Relaxed structures: R-3m SrSn2As2(0001) on Pmn21 Cu3PSe4(010)

6 cells of SrSn2As2(0001) on 2 of Cu3PSe4(010), with [10-10] along [100]; the film is strained by +4.3% and +0.2% in the plane and −2.2% along its normal. The learned potential PET-MAD placed the film on the substrate, for up to three pairs of terminations. DFT then relaxed up to 6 Å on each side of the interface, with the rest of the substrate held and the rest of the film rigid, and the same atoms of each slab alone.

The interface (24 As, 48 Cu, 16 P, 64 Se, 24 Sn and 12 Sr atoms), relaxed in r2SCAN+rVV10:
188
Lattice="0 7.6379 0 -12.713 0 0 0 0 56" pbc="T T F"
Se -7.018 2.011 6.854
Se -0.661 2.011 6.854
Se -7.027 5.642 6.862
Se -0.671 5.642 6.862
Cu -9.119 1.846 7.782
Cu -2.763 1.846 7.782
Se -10.398 3.816 7.754
Se -4.042 3.816 7.754
Cu -9.131 5.785 7.783
Cu -2.774 5.785 7.783
P -12.667 3.826 7.99
P -6.31 3.826 7.99
Cu -6.596 0.007 8.147
Cu -0.239 0.007 8.147
Se -10.415 -0.001 8.347
Se -4.058 -0.001 8.347
Cu -9.511 3.82 10.006
Cu -3.155 3.82 10.006
Se -7.106 3.821 10.126
Se -0.749 3.821 10.126
P -9.52 0.001 10.406
Se -7.252 -0.001 10.44
P -3.164 0.001 10.406
Se -0.895 -0.001 10.44
Cu -12.626 1.963 11.335
Cu -6.269 1.963 11.335
Cu -12.626 5.675 11.34
Cu -6.27 5.675 11.34
Se -10.257 1.857 11.428
Se -3.9 1.857 11.428
Se -10.257 5.781 11.428
Se -3.9 5.781 11.428
Se -7.079 1.962 13.586
Se -0.722 1.962 13.586
Se -7.079 5.676 13.586
Se -0.722 5.676 13.586
Cu -9.443 1.874 13.686
Cu -3.087 1.874 13.686
Cu -9.443 5.764 13.686
Cu -3.087 5.764 13.686
Se -10.425 3.819 14.631
Se -4.069 3.819 14.631
P -12.692 3.819 14.677
P -6.335 3.819 14.677
Cu -12.712 0 14.81
Cu -6.355 0 14.81
Se -10.313 0 14.869
Se -3.957 0 14.869
Cu -9.533 3.819 16.843
Se -7.135 3.819 16.784
Cu -3.177 3.819 16.843
Se -0.778 3.819 16.784
P -9.513 0 16.977
Se -7.247 0 17.022
P -3.157 0 16.977
Se -0.891 0 17.022
Cu -12.622 1.945 17.968
Cu -6.265 1.945 17.968
Cu -12.622 5.693 17.968
Cu -6.265 5.693 17.968
Se -10.257 1.857 18.067
Se -3.9 1.857 18.067
Se -10.257 5.781 18.067
Se -3.9 5.781 18.067
Se -7.079 1.962 20.225
Se -0.722 1.962 20.225
Se -7.079 5.676 20.225
Se -0.722 5.676 20.225
Cu -9.443 1.874 20.325
Cu -3.087 1.874 20.325
Cu -9.443 5.764 20.325
Cu -3.087 5.764 20.325
P -12.692 3.819 21.316
Se -10.425 3.819 21.27
P -6.335 3.819 21.316
Se -4.069 3.819 21.27
Cu -12.712 0 21.45
Cu -6.355 0 21.45
Se -10.313 0 21.508
Se -3.957 0 21.508
Se -7.135 3.819 23.423
Se -0.778 3.819 23.423
Cu -9.533 3.819 23.482
Cu -3.177 3.819 23.482
P -9.513 0 23.616
P -3.157 0 23.616
Se -7.247 0 23.661
Se -0.891 0 23.661
Cu -12.622 1.945 24.607
Cu -6.265 1.945 24.607
Cu -12.622 5.693 24.607
Cu -6.265 5.693 24.607
Se -10.257 1.857 24.706
Se -3.9 1.857 24.706
Se -10.257 5.781 24.706
Se -3.9 5.781 24.706
Cu -9.403 1.847 26.947
Se -7.047 1.931 26.883
Se -0.714 1.929 26.873
Se -7.05 5.706 26.881
Se -0.706 5.706 26.868
Cu -9.412 5.768 26.946
Cu -3.078 1.863 26.955
Cu -3.069 5.755 26.951
Se -10.42 3.804 27.806
P -12.69 3.81 27.919
P -6.315 3.821 27.939
Se -4.043 3.812 27.894
Se -10.321 7.633 28.082
Se -3.911 7.627 28.14
Cu -6.308 7.636 28.195
Cu -0.005 7.628 28.208
Cu -9.575 3.712 30.011
Se -0.809 3.908 30.032
Se -7.175 3.825 30.057
Cu -3.218 3.759 30.131
P -9.562 7.595 30.203
P -3.124 0.001 30.273
Se -0.853 0.331 30.432
Se -7.272 7.607 30.382
Cu -12.492 5.953 30.5
Cu -6.053 1.909 30.725
Cu -6 5.698 30.817
Se -10.282 5.697 31.204
Se -10.133 1.829 31.374
Se -3.868 1.833 31.444
Se -3.769 5.736 31.386
Cu -12.418 2.379 31.469
Sn -12.621 3.4 33.947
Sn -8.383 3.57 33.948
Sn -2.067 7.325 33.94
Sn -4.187 3.582 34.028
Sn -10.502 7.35 33.988
Sn -6.244 7.313 33.958
As -12.64 5.94 35.232
As -6.277 2.244 35.308
As -10.5 2.315 35.348
As -2.05 2.265 35.301
As -8.377 6.078 35.348
As -4.145 6.104 35.394
Sr -12.633 0.946 37.243
Sr -8.389 0.968 37.263
Sr -4.157 0.973 37.276
Sr -10.506 4.791 37.261
Sr -6.277 4.778 37.266
Sr -2.028 4.772 37.269
As -12.629 3.481 39.206
As -8.391 3.481 39.206
As -4.154 3.481 39.206
As -10.51 7.3 39.206
As -6.272 7.3 39.206
As -2.035 7.3 39.206
Sn -10.51 2.218 40.527
Sn -6.273 2.218 40.527
Sn -2.035 2.218 40.527
Sn -12.629 6.037 40.527
Sn -8.392 6.037 40.527
Sn -4.154 6.037 40.527
Sn -12.628 0.909 42.707
Sn -8.391 0.909 42.707
Sn -4.153 0.909 42.707
Sn -10.509 4.728 42.707
Sn -6.272 4.728 42.707
Sn -2.034 4.728 42.707
As -12.628 3.466 44.028
As -8.391 3.466 44.028
As -4.153 3.466 44.028
As -10.509 7.285 44.028
As -6.272 7.285 44.028
As -2.034 7.285 44.028
Sr -10.511 2.179 45.959
Sr -6.273 2.179 45.959
Sr -2.035 2.179 45.959
Sr -12.63 5.998 45.959
Sr -8.392 5.998 45.959
Sr -4.154 5.998 45.959
As -12.629 0.893 47.858
As -8.391 0.893 47.858
As -4.154 0.893 47.858
As -10.51 4.712 47.858
As -6.273 4.712 47.858
As -2.035 4.712 47.858
Sn -12.63 3.433 49.21
Sn -8.392 3.433 49.21
Sn -4.154 3.433 49.21
Sn -10.511 7.252 49.21
Sn -6.273 7.252 49.21
Sn -2.035 7.252 49.21

The strained slab of R-3m SrSn2As2(0001) alone (24 As, 24 Sn and 12 Sr atoms), relaxed in r2SCAN+rVV10:
60
Lattice="0 7.6379 0 -12.713 0 0 0 0 28.8" pbc="T T F"
Sn -12.627 3.527 6.744
Sn -8.389 3.527 6.744
Sn -4.152 3.527 6.744
Sn -10.508 7.346 6.744
Sn -6.271 7.346 6.744
Sn -2.033 7.346 6.744
As -10.508 2.259 8.111
As -6.27 2.259 8.111
As -2.033 2.259 8.111
As -12.627 6.077 8.111
As -8.389 6.077 8.111
As -4.151 6.077 8.111
Sr -12.627 0.963 10.041
Sr -8.389 0.963 10.041
Sr -4.151 0.963 10.041
Sr -10.508 4.782 10.041
Sr -6.27 4.782 10.041
Sr -2.033 4.782 10.041
As -12.627 3.485 11.99
As -8.389 3.485 11.99
As -4.152 3.485 11.99
As -10.508 7.304 11.99
As -6.27 7.304 11.99
As -2.033 7.304 11.99
Sn -10.508 2.222 13.311
Sn -6.271 2.222 13.311
Sn -2.033 2.222 13.311
Sn -12.627 6.041 13.311
Sn -8.39 6.041 13.311
Sn -4.152 6.041 13.311
Sn -12.626 0.912 15.491
Sn -8.389 0.912 15.491
Sn -4.151 0.912 15.491
Sn -10.508 4.731 15.491
Sn -6.27 4.731 15.491
Sn -2.032 4.731 15.491
As -12.626 3.47 16.812
As -8.389 3.47 16.812
As -4.151 3.47 16.812
As -10.508 7.288 16.812
As -6.27 7.288 16.812
As -2.032 7.288 16.812
Sr -10.509 2.182 18.743
Sr -6.271 2.182 18.743
Sr -2.033 2.182 18.743
Sr -12.628 6.001 18.743
Sr -8.39 6.001 18.743
Sr -4.152 6.001 18.743
As -12.627 0.896 20.642
As -8.389 0.896 20.642
As -4.152 0.896 20.642
As -10.508 4.715 20.642
As -6.271 4.715 20.642
As -2.033 4.715 20.642
Sn -12.628 3.437 21.994
Sn -8.39 3.437 21.994
Sn -4.152 3.437 21.994
Sn -10.509 7.256 21.994
Sn -6.271 7.256 21.994
Sn -2.034 7.256 21.994
